Monoclinic Na2Li2MgZnTe4 from first principles

This crystal was built from NaLiZnTe2 (P3m1; itself a constructed crystal) by replacing 50% of the Zn by Mg in an ordered pattern.

How was it computed?
HSE06: hybrid DFT (our DFT code), gave the structure
r2SCAN: meta-GGA DFT (our DFT code), relaxed for itself

Computing times, on virtual CPUs of a shared AMD EPYC server
Method | k-points | One run
HSE06 (our DFT code) | 4×4×4 | 2 min on 2 CPUs
r2SCAN (our DFT code) | 6×6×6 | 3.6 min on 1 CPU
mBJ (VASP) | 6×6×6 | not given
MVS (VASP) | 6×6×6 | not given
PBE0 (our DFT code) | 4×4×4 | 2.8 min on 2 CPUs
One run is the wall time to compute the 10-atom cell from scratch, at fixed geometry with those k-points, plus any analysis of its bands, orbitals and charges, which differs between methods. Semilocal runs correct the energies, forces and stresses of HSE06 (our DFT code) and PBE0 (our DFT code) for a coarse k-mesh, and a single run's time leaves them out.

Spin-orbit coupling is left out of the properties listed below, though the crystal holds Te. The HSE06 k-mesh is coarse, which can put its gap about 0.05 eV off.

Where are the atoms?
{"space_group": "Cm (No. 8)", "abc_angstrom": [17.212, 4.533, 7.87], "angles": [90, 117.11, 90], "sites": [["Li", "2a", 0.1638, 0, 0.8292], ["Li", "2a", 0.6631, 0, 0.3304], ["Na", "2a", 0.9993, 0, 0.9958], ["Na", "2a", 0.5008, 0, 0.5058], ["Mg", "2a", 0.7934, 0, 0.1266], ["Zn", "2a", 0.2871, 0, 0.6207], ["Te", "2a", 0.3565, 0, 0.0122], ["Te", "2a", 0.8528, 0, 0.5291], ["Te", "2a", 0.6145, 0, 0.9481], ["Te", "2a", 0.115, 0, 0.4483]]}

What does the calculation predict?
Band gap (eV): HSE06 gives 2.04, r2SCAN gives 1.68
Formation energy (eV/atom): HSE06 gives −1.007, r2SCAN gives −1.029
Volume per atom (Å³): HSE06 gives 27.33, r2SCAN gives 27.23
Bulk modulus (GPa): HSE06 gives 25, r2SCAN gives 26

In HSE06 the gap is direct in this ordered cell. LDA in the program VASP disagrees on the band gap, giving 1.02 eV. PBE0 typically makes a semiconductor's gap 0.5 eV too wide. The hybrid PBE0 in our DFT code disagrees on the band gap, giving 2.68 eV.

What is known of its stability?
At 0 K, PBEsol in our DFT code finds no imaginary vibration at the zone centre.